Relaxed structures: Ag(111) on TaN-ended Ta2N(11−21) (ε-Fe2N structure)

The metal film is strained to fit the substrate, and the learned potential PET-MAD placed it. DFT then relaxed the substrate's upper half and the film's two nearest planes, with the rest of the film rigid.

The strained film alone (60 Ag atoms), relaxed in r2SCAN+rVV10:
60
Lattice="7.2167 0 0 -2.8489 14.1494 0 0 0 28.7601" pbc="T T F"
Ag 4.967 0.585 15.976
Ag 2.372 1.521 15.986
Ag -0.229 2.456 16.003
Ag 4.386 3.405 15.998
Ag 1.787 4.348 16.013
Ag -0.813 5.296 15.995
Ag 3.813 6.239 15.97
Ag 1.221 7.18 16.003
Ag -1.375 8.126 15.993
Ag 3.248 9.065 15.993
Ag 0.659 10.01 16.032
Ag -1.938 10.956 15.996
Ag 2.689 11.901 16.001
Ag 0.095 12.842 15.996
Ag -2.502 13.787 15.999
Ag 3.33 0.245 18.401
Ag 0.735 1.189 18.403
Ag 5.356 2.137 18.396
Ag 2.759 3.073 18.401
Ag 0.164 4.024 18.39
Ag 4.782 4.953 18.396
Ag 2.188 5.908 18.41
Ag -0.409 6.843 18.393
Ag 4.216 7.79 18.399
Ag 1.621 8.732 18.402
Ag -0.976 9.677 18.402
Ag 3.648 10.62 18.393
Ag 1.053 11.564 18.405
Ag -1.543 12.508 18.396
Ag 3.079 13.454 18.405
Ag 6.302 0.846 20.795
Ag 3.707 1.79 20.795
Ag 1.111 2.733 20.795
Ag 5.733 3.676 20.795
Ag 3.137 4.62 20.795
Ag 0.542 5.563 20.795
Ag 5.163 6.506 20.795
Ag 2.567 7.449 20.795
Ag -0.028 8.393 20.795
Ag 4.593 9.336 20.795
Ag 1.997 10.279 20.795
Ag -0.598 11.223 20.795
Ag 4.023 12.166 20.795
Ag 1.428 13.109 20.795
Ag -1.168 14.053 20.795
Ag 4.762 0.532 23.148
Ag 2.166 1.475 23.148
Ag -0.429 2.419 23.148
Ag 4.192 3.362 23.148
Ag 1.597 4.305 23.148
Ag -0.999 5.248 23.148
Ag 3.622 6.192 23.148
Ag 1.027 7.135 23.148
Ag -1.569 8.078 23.148
Ag 3.053 9.022 23.148
Ag 0.457 9.965 23.148
Ag -2.138 10.908 23.148
Ag 2.483 11.852 23.148
Ag -0.113 12.795 23.148
Ag -2.708 13.738 23.148

The substrate's slab alone (24 N and 48 Ta atoms), relaxed in r2SCAN+rVV10:
72
Lattice="7.2167 0 0 -2.8489 14.1494 0 0 0 28.7601" pbc="T T F"
N 6.233 2.823 5.509
N 2.696 5.732 5.5
N 4.808 9.898 5.509
N 1.272 12.807 5.5
N 2.428 1.993 6.25
N -0.888 6.657 6.272
Ta 1.23 6.898 6.319
N 1.003 9.068 6.25
N -2.313 13.731 6.272
Ta -0.195 13.973 6.319
Ta 4.594 2.221 6.433
Ta -0.627 4.531 6.443
Ta 3.169 9.295 6.433
Ta -2.051 11.605 6.443
Ta 0.334 1.699 6.528
Ta -1.09 8.774 6.528
Ta 2.252 4.109 6.603
Ta 4.216 6.408 6.634
Ta 0.828 11.184 6.603
Ta 2.791 13.482 6.634
N 4.171 0.513 7.636
N 2.747 7.588 7.636
Ta 4.566 4.19 8.512
Ta 3.141 11.264 8.512
Ta 2.63 1.798 8.577
Ta -0.744 6.535 8.568
Ta 1.205 8.873 8.577
Ta -2.169 13.609 8.568
N 2.437 3.913 8.749
N 1.012 10.988 8.749
Ta 5.608 1.317 8.951
Ta 0.323 3.675 8.95
Ta 2.253 6.033 8.95
Ta 4.183 8.392 8.951
Ta -1.102 10.75 8.95
Ta 0.828 13.107 8.95
N 2.186 0.202 9.929
N 6.064 4.921 9.909
N 0.762 7.277 9.929
N 4.639 11.996 9.909
Ta 0.672 1.397 10.906
Ta 2.636 3.751 10.883
Ta 4.545 6.093 10.89
Ta -0.752 8.472 10.906
Ta 1.211 10.826 10.883
Ta 3.121 13.168 10.89
N 5.786 1.165 11.14
N 4.362 8.239 11.14
Ta 5.628 3.311 11.245
Ta 4.204 10.386 11.245
Ta 3.678 0.937 11.301
Ta 0.318 5.659 11.281
Ta 2.253 8.011 11.301
Ta -1.107 12.733 11.281
N 2.136 2.181 12.268
N 0.711 9.256 12.268
Ta 6.002 1.037 13.228
Ta 0.628 3.438 13.153
Ta 2.575 5.771 13.171
Ta 4.577 8.111 13.228
Ta -0.796 10.513 13.153
Ta 1.151 12.846 13.171
Ta 1.605 0.533 13.449
Ta 3.693 3.016 13.411
Ta 5.526 5.312 13.439
Ta 0.18 7.608 13.449
Ta 2.268 10.091 13.411
Ta 4.101 12.387 13.439
N 5.766 3.152 13.602
N 0.449 5.518 13.586
N 4.342 10.226 13.602
N -0.975 12.593 13.586

The strained film alone (60 Ag atoms), relaxed in r2SCAN+rVV10:
60
Lattice="7.2167 0 0 -2.8489 14.1494 0 0 0 28.7601" pbc="T T F"
Ag 5.205 0.614 15.478
Ag 2.61 1.557 15.478
Ag 0.014 2.5 15.478
Ag 4.635 3.444 15.478
Ag 2.04 4.387 15.478
Ag -0.556 5.33 15.478
Ag 4.066 6.273 15.478
Ag 1.47 7.217 15.478
Ag -1.125 8.16 15.478
Ag 3.496 9.103 15.478
Ag 0.9 10.047 15.478
Ag -1.695 10.99 15.478
Ag 2.926 11.933 15.478
Ag 0.331 12.876 15.478
Ag -2.265 13.82 15.478
Ag 3.595 0.279 17.881
Ag 0.999 1.223 17.881
Ag 5.62 2.166 17.881
Ag 3.025 3.109 17.881
Ag 0.429 4.052 17.881
Ag 5.05 4.996 17.881
Ag 2.455 5.939 17.881
Ag -0.141 6.882 17.881
Ag 4.481 7.826 17.881
Ag 1.885 8.769 17.881
Ag -0.71 9.712 17.881
Ag 3.911 10.656 17.881
Ag 1.315 11.599 17.881
Ag -1.28 12.542 17.881
Ag 3.341 13.486 17.881
Ag 6.604 0.889 20.275
Ag 4.009 1.832 20.275
Ag 1.413 2.776 20.275
Ag 6.035 3.719 20.275
Ag 3.439 4.662 20.275
Ag 0.844 5.605 20.275
Ag 5.465 6.549 20.275
Ag 2.869 7.492 20.275
Ag 0.274 8.435 20.275
Ag 4.895 9.379 20.275
Ag 2.3 10.322 20.275
Ag -0.296 11.265 20.275
Ag 4.325 12.209 20.275
Ag 1.73 13.152 20.275
Ag -0.866 14.095 20.275
Ag 5.064 0.575 22.628
Ag 2.469 1.518 22.628
Ag -0.127 2.461 22.628
Ag 4.494 3.404 22.628
Ag 1.899 4.348 22.628
Ag -0.697 5.291 22.628
Ag 3.924 6.234 22.628
Ag 1.329 7.178 22.628
Ag -1.267 8.121 22.628
Ag 3.355 9.064 22.628
Ag 0.759 10.008 22.628
Ag -1.836 10.951 22.628
Ag 2.785 11.894 22.628
Ag 0.189 12.837 22.628
Ag -2.406 13.781 22.628
